Relaxed structures: amorphous La44Si36Ta13Al7 oxynitride with 5% N

A learned potential made each cell by melting and quenching, and set its density. DFT then relaxed only the atoms.

A cell of the glass (Al2La13N3O48Si10Ta4), relaxed in r2SCAN:
80
Lattice="10.5309 0 0 0 10.5309 0 0 0 10.5309" pbc="T T T"
O 9.741 5.001 0.022
Al 10.343 9.186 0.015
O 0.552 0.231 0.097
Si 4.76 0.674 0.212
O 6.148 10.247 0.165
Si 8.668 3.832 0.32
O 4.595 4.835 0.735
O 2.678 7.022 0.809
O 7.6 7.219 0.928
O 1.339 2.477 1.039
La 2.292 4.685 1.356
Si 0.794 1.027 1.504
La 5.315 6.915 1.533
O 10.209 8.555 1.671
O 4.381 0.938 1.802
La 5.912 3.175 1.767
O 8.684 3.604 1.939
La 8.072 9.726 2.101
O 7.344 1.335 2.283
O 1.854 0.2 2.44
O 9.944 1.041 2.376
La 8.996 6.234 2.499
O 6.578 5.299 2.897
O 0.851 5.71 2.926
La 1.704 7.951 2.884
O 3.986 8.933 3.101
O 6.543 8.434 3.213
O 3.897 6.281 3.439
Ta 8.664 2.161 3.507
Ta 3.44 0.474 3.588
Si 5.299 8.913 4.121
O 7 3.123 4.284
O 5.264 0.011 4.417
O 10.195 2.908 4.376
Si 6.963 4.791 4.412
O 9.959 7.523 4.443
N 3.306 2.078 4.541
O 8.477 5.244 4.667
O 8.54 0.79 4.764
O 2.289 10.012 4.946
La 0.421 5.053 5.237
Ta 4.055 6.322 5.286
O 2.962 4.67 5.41
O 5.786 5.244 5.418
O 2.278 7.229 5.495
N 5.161 7.985 5.51
La 0.342 1.028 5.76
Si 3.059 3.121 5.91
Si 9.655 7.784 6.03
La 6.005 1.438 6.229
Al 1.926 8.805 6.188
O 8.068 7.97 6.41
O 0.149 9.071 6.379
O 1.536 3.019 6.533
O 10.205 6.518 6.937
O 4.293 2.99 6.954
Ta 6.266 7.382 7.172
O 4.696 0.184 7.483
O 4.476 6.368 7.486
O 9.705 1.844 7.625
O 2.764 8.91 7.745
O 7.215 2.925 7.793
O 2.077 0.826 7.89
O 7.046 5.846 7.948
Si 3.324 10.39 8.23
O 7.52 0.552 8.485
Si 8.336 1.992 8.463
N 6.515 8.469 8.667
La 5.374 4.246 8.761
La 1.093 2.531 9.076
La 2.254 6.864 9.053
La 8.663 6.801 9.328
Si 7.149 9.804 9.436
O 2.171 4.568 9.493
O 0.262 7.911 9.491
O 8.958 2.476 9.936
O 3.618 10.411 9.879
O 5.108 2.137 10.176
O 8.586 9.463 10.167
O 7.162 4.27 10.476

A cell of the glass (Al2La12N2O48Si10Ta4), relaxed in r2SCAN:
78
Lattice="10.4219 0 0 0 10.4219 0 0 0 10.4219" pbc="T T T"
O 1.921 8.642 0.077
O 1.504 5.835 0.246
O 8.232 4.77 0.286
O 10.324 3.288 0.44
O 10.067 7.596 0.409
O 4.081 7.42 0.55
O 10.234 0.512 0.748
O 6.582 6.847 0.736
Si 3.427 8.869 0.782
O 6.83 0.039 1.006
O 5.158 1.972 1.325
O 2.293 1.991 1.413
La 6.085 4.315 1.351
Ta 0.448 2.191 1.881
La 9.871 5.591 1.87
O 3.097 9.188 2.321
Al 3.799 2.157 2.398
La 0.624 9.252 2.401
O 3.868 3.891 2.643
O 8.84 8.295 2.73
O 9.196 1.831 2.973
O 0.642 3.743 2.987
O 7.906 5.095 2.984
La 6.971 0.792 3.093
O 6.561 2.992 3.384
O 0.968 6.717 3.457
O 1.039 1.107 3.602
O 4.391 1.145 3.78
Si 7.461 4.068 4.126
Si 8.277 8.162 4.278
La 2.674 4.742 4.358
O 6.818 7.392 4.358
O 4.351 6.579 4.508
Ta 10.29 2.206 4.746
O 1.344 8.893 4.744
La 3.692 9.169 4.726
O 7.877 9.697 4.691
Si 0.623 7.451 4.888
O 8.702 3.5 4.999
Si 5.824 6.379 5.108
O 6.508 4.886 5.18
N 9.409 7.361 5.278
Al 4.495 1.775 5.47
O 0.827 3.557 5.651
O 3.959 3.405 5.792
O 9.755 1.09 6.039
O 1.446 6.52 6.021
O 3.433 0.538 6.164
O 6.113 1.778 6.197
La 9.613 5.154 6.515
O 5.67 9.09 6.514
O 5.691 6.484 6.754
La 7.684 0.213 6.904
N 3.404 7.99 7.339
Si 5.094 7.892 7.397
Si 2.299 6.729 7.468
La 5.421 3.903 7.574
O 7.807 4.316 7.825
O 2.811 5.251 7.856
La 2.882 10.407 8.244
O 10.304 4.301 8.53
O 1.048 7.211 8.452
O 4.268 1.94 8.926
O 5.731 7.767 8.916
O 9.535 9.695 8.893
O 6.577 10.38 8.92
O 1.129 1.252 8.995
O 8.982 1.726 9.061
Ta 8.688 3.608 9.344
Si 10.127 0.642 9.491
La 1.975 3.767 9.512
O 6.734 2.755 9.787
O 4.998 5.243 9.757
Ta 5.672 1.145 10.053
Si 1.044 7.265 10.08
Si 5.327 6.772 10.163
La 7.885 8.729 10.421
O 4.146 10.047 10.365

A cell of the glass (Al2La13N3O50Si11Ta4), relaxed in r2SCAN:
83
Lattice="10.6512 0 0 0 10.6512 0 0 0 10.6512" pbc="T T T"
Si 0.691 10.572 0.149
Si 4.772 1.396 0.207
O 1.359 9.106 0.194
O 4.005 2.831 0.3
Ta 4.447 4.905 0.296
La 3.717 9.078 0.468
O 9.781 10.325 0.504
N 4.782 6.854 0.584
La 8.682 4.31 0.699
La 9.733 7.926 0.796
O 2.377 5.106 0.917
O 1.539 1.008 0.976
La 7.742 0.418 1.311
O 7.556 6.842 1.3
O 4.761 0.416 1.523
O 0.454 3.557 1.585
O 10.519 6.021 1.628
Si 1.091 5.03 1.895
O 4.626 4.459 2.332
O 8.353 2.409 2.369
N 8.948 9.019 2.807
O 7.404 4.743 2.949
O 6.214 8.985 2.945
O 3.606 8.403 3.067
La 1.254 2.015 3.174
La 5.782 6.556 3.196
O 1.025 8.729 3.296
O 3.555 2.132 3.545
Si 7.533 3.25 3.492
O 1.454 5.031 3.515
O 6.034 2.53 3.614
Si 4.586 3.384 3.572
Si 10.277 9.422 3.746
O 10.421 0.358 3.819
Si 7.582 9.04 3.823
La 4.879 0.064 4.143
Si 2.428 8.498 4.153
O 7.42 10.542 4.512
N 7.633 7.618 4.806
O 8.272 3.154 4.941
O 4.459 4.228 4.928
Si 1.117 5.816 4.919
O 10.236 6.371 4.92
O 2.122 7.122 5.056
O 2.753 9.742 5.161
O 9.964 8.95 5.329
O 0.621 2.247 5.355
Si 9.186 7.478 5.516
La 9.212 1.065 5.777
O 4.872 7.203 5.809
O 1.448 4.854 6.178
O 6.694 5.238 6.424
Al 7.852 3.962 6.502
O 4.653 1.007 6.583
Al 1.01 3.198 6.736
Ta 6.496 7.27 6.672
La 4.779 3.446 7.048
O 6.55 9.124 6.985
O 9.364 4.607 7.1
O 8.773 7.214 7.059
O 7.007 2.588 7.242
La 2.742 0.141 7.497
O 2.427 2.677 7.685
La 3.107 6.846 7.667
O 10.419 2.388 7.758
O 8.831 0.392 8.116
O 0.744 6.913 8.098
La 6.413 0.323 8.23
Ta 9.869 5.921 8.349
O 5.945 6.862 8.484
O 3.291 8.804 8.55
Si 9.804 1.416 8.898
O 3.695 4.878 9.164
O 0.623 0.61 9.273
O 4.082 0.554 9.622
O 10.564 4.682 9.611
O 8.591 6.538 9.665
La 1.674 3.108 10.032
O 9.24 2.174 10.189
O 6.592 8.997 10.334
Ta 6.531 7.119 10.367
O 6.345 1.547 10.452
O 6.271 4.791 10.515

A cell of the glass (Al2La13N2O49Si11Ta3), relaxed in r2SCAN:
80
Lattice="10.5364 0 0 0 10.5364 0 0 0 10.5364" pbc="T T T"
Ta 6.287 2.458 0.061
O 2.169 8.316 0.175
O 1.924 2.497 0.39
Si 4.542 5.244 0.715
Ta 5.991 10.126 0.934
O 5.05 3.723 0.958
Al 9.381 5.765 1.043
O 0.342 6.647 1.028
O 10.251 9.336 0.973
Si 9.343 2.755 1.111
Si 0.841 8.195 1.125
O 7.759 3.149 1.236
O 5.704 6.371 1.209
O 4.131 9.883 1.301
O 3.151 5.624 1.435
O 10.021 4.186 1.556
O 6.785 8.645 1.843
La 3.536 1.663 1.881
O 5.95 1.232 1.996
O 9.613 1.591 2.185
O 8.235 6.389 2.234
Si 6.758 7.048 2.299
La 3.566 7.832 2.5
O 1.336 8.379 2.672
La 1.301 4.666 3.226
O 3.267 3.453 3.408
La 10.484 10.246 3.353
O 2.269 0.439 3.594
O 6.157 6.968 3.775
La 7.768 2.471 3.921
O 5.802 3.769 4.203
O 4.221 9.373 4.191
O 2.786 6.347 4.344
O 4.462 1.456 4.493
Si 4.343 3.099 4.57
O 9.973 3.227 4.579
Si 3.432 0.17 4.726
O 7.878 0.467 4.888
O 0.254 6.009 4.906
O 9.373 8.887 5.164
La 8.211 6.717 5.279
O 0.325 0.9 5.36
O 1.774 3.178 5.627
Si 1.666 6.454 5.597
Si 0.291 2.473 5.723
Al 5.918 4.516 5.95
La 4.416 7.851 5.923
Si 8.162 9.786 5.928
O 7.64 4.146 6.004
O 1.799 8 6.017
N 4.285 3.711 6.137
O 6.965 8.709 6.19
O 3.068 10.451 6.282
O 5.927 6.142 6.601
Si 2.742 3.937 6.76
N 2.232 5.539 6.916
La 0.745 9.758 6.882
O 10.403 2.583 7.304
O 8.881 10.281 7.311
O 8.712 6.446 7.528
La 8.789 4.065 8.087
O 2.611 3.079 8.163
O 3.909 8.033 8.204
O 0.115 7.815 8.78
O 1.119 0.588 8.925
La 6.053 7.16 8.854
Si 9.183 7.168 8.91
O 6.784 3.303 9.07
O 0.53 4.406 9.227
La 2.088 6.251 9.227
Ta 1.131 2.599 9.268
La 3.456 9.987 9.289
O 8.128 8.286 9.387
La 9.285 10.361 9.624
O 4.427 5.592 9.682
O 5.643 9.27 9.806
O 8.808 5.892 9.937
O 9.713 2.318 10.111
O 4.801 1.297 10.196
O 7.336 0.73 10.494

A cell of the glass (Al2La13N3O48Si10Ta4), relaxed in r2SCAN:
80
Lattice="10.5309 0 0 0 10.5309 0 0 0 10.5309" pbc="T T T"
O 3.289 2.45 0.054
O 6.061 9.117 0.179
O 5.613 4.202 0.349
La 10.044 4.089 0.406
Si 4.476 9.152 0.488
O 10.29 6.531 0.59
O 10.08 9.045 0.554
La 6.536 6.597 1.01
La 1.545 0.228 1.099
O 10.391 1.815 1.148
O 2.428 4.866 1.063
O 4.104 7.692 1.054
La 5.446 2.119 1.237
O 7.624 1.018 1.279
O 4.014 10.441 1.373
O 8.046 4.829 1.787
Al 9.046 1.414 2.185
O 8.285 7.745 2.235
Ta 10.223 7.821 2.173
O 1.349 8.793 2.476
La 3.281 6.303 2.814
O 6.279 3.13 3.13
Si 7.684 3.971 3.093
O 0.347 6.114 3.052
O 5.647 6.465 3.103
O 8.891 2.856 3.188
O 9.662 0.32 3.403
O 3.571 4.11 3.862
O 9.869 8.286 4.118
O 2.196 1.818 4.2
O 7.642 4.794 4.489
La 7.375 7.159 4.5
Si 0.609 5.744 4.628
Si 9.375 9.743 4.565
Si 2.431 3.347 4.751
N 0.917 4.108 4.93
O 7.804 9.614 4.897
O 1.917 6.57 5.145
La 2.521 10.253 5.13
La 9.853 2.359 5.339
La 5.513 3.942 5.361
O 4.466 8.781 5.413
O 9.818 6.049 5.59
O 10.291 10.298 5.796
O 5.099 6.187 5.944
O 7.371 2.102 6.132
O 4.152 0.921 6.283
O 3.126 3.542 6.296
La 6.217 0 6.383
Si 4.858 7.666 6.533
O 1.232 1.532 6.798
O 9.067 3.862 7.03
Si 9.258 5.463 7.02
O 7.798 6.178 7.114
N 6.247 8.286 7.325
La 2.074 5.471 7.389
O 2.055 9.58 7.41
O 3.6 7.496 7.633
Ta 0.248 0.215 7.821
O 5.972 3.638 7.891
O 9.208 1.225 8.072
La 3.119 1.888 8.104
Ta 7.634 2.598 8.064
Si 7.041 7.124 8.228
N 10.263 6.001 8.26
O 9.924 9.102 8.375
Si 2.752 8.602 8.496
O 6.634 1.076 8.692
O 3.645 4.58 9.055
O 6.012 6.227 9.093
Al 5.395 4.622 9.229
O 1.645 7.686 9.238
O 1.239 0.61 9.341
O 1.364 3.782 9.372
Ta 10.233 7.48 9.439
O 8.142 7.568 9.385
O 8.269 3.452 9.587
O 3.642 9.437 9.558
La 8.013 10.095 10.062
Si 2.7 3.965 10.315

A cell of the glass (Al2La13N3O50Si11Ta4), relaxed in r2SCAN:
83
Lattice="10.6512 0 0 0 10.6512 0 0 0 10.6512" pbc="T T T"
La 1.389 5.893 0.338
O 9.144 6.08 0.792
O 6.361 7.158 0.813
O 0.447 0.741 0.858
O 5.169 2.312 0.94
Si 1.443 10.088 1.036
O 7.794 10.255 0.951
La 2.696 2.412 1.072
O 7.128 4.36 1.196
O 3.962 7.121 1.639
La 8.862 8.34 1.63
O 0.768 8.762 1.734
O 2.764 0.026 1.799
La 5.53 0.11 1.77
Si 8.26 5.256 1.905
La 9.348 1.726 2.214
O 3.294 4.156 2.421
Al 5.618 6.884 2.482
O 9.268 4.241 2.717
O 7.585 6.362 2.92
O 0.814 5.668 2.983
O 7.158 1.481 3.193
O 5.826 8.549 3.272
O 0.596 2.891 3.535
Si 0.011 4.431 3.669
O 5.073 5.738 3.732
Si 4.15 4.402 3.755
O 9.767 0.168 3.901
La 1.586 7.722 3.947
O 9.602 8.141 4.002
O 5.097 3.078 4.055
O 5.227 0.147 4.538
Si 5.083 9.146 4.643
Ta 6.427 1.958 4.843
O 3.536 8.661 4.774
Si 9.776 9.525 4.872
O 3.122 4.531 5.077
O 7.96 3.104 5.242
N 10.13 4.76 5.28
La 1.265 1.186 5.372
La 7.698 6.988 5.362
O 0.682 9.507 5.437
O 5.8 8.396 5.899
Si 9.305 3.476 6.093
N 8.758 9.362 6.204
O 7.05 0.824 6.357
O 10.153 2.113 6.383
O 1.367 6.933 6.393
O 3.034 2.253 6.521
O 5.697 2.891 6.63
Si 2.972 3.864 6.578
O 6.55 5.53 6.912
Ta 0.182 5.681 7.119
O 9.201 6.828 7.164
Si 7.878 10.374 7.186
O 1.546 4.251 7.284
La 3.994 7.415 7.264
Si 5.731 4.262 7.496
O 4.099 4.691 7.482
O 9.313 4.116 7.638
O 3.362 9.721 7.945
O 1.033 0.351 8.041
La 5.059 0.919 8.045
La 10.422 8.83 8.078
O 6.758 9.746 8.215
O 8.888 0.26 8.445
O 0.267 6.27 8.948
O 5.618 7.182 8.934
Si 2.348 10.564 8.91
La 10.422 2.328 9.015
N 6.238 3.915 9.084
La 7.745 6.283 9.232
O 3.102 1.211 9.507
O 3.083 7.02 9.633
O 6.594 1.056 9.833
O 8.716 8.558 9.766
Al 7.713 10.193 9.763
O 1.726 9.596 10.105
O 1.175 3.702 10.542
O 8.654 2.521 10.626
Ta 6.711 2.89 10.573
Ta 4.644 7.672 10.559
O 4.809 9.494 10.594
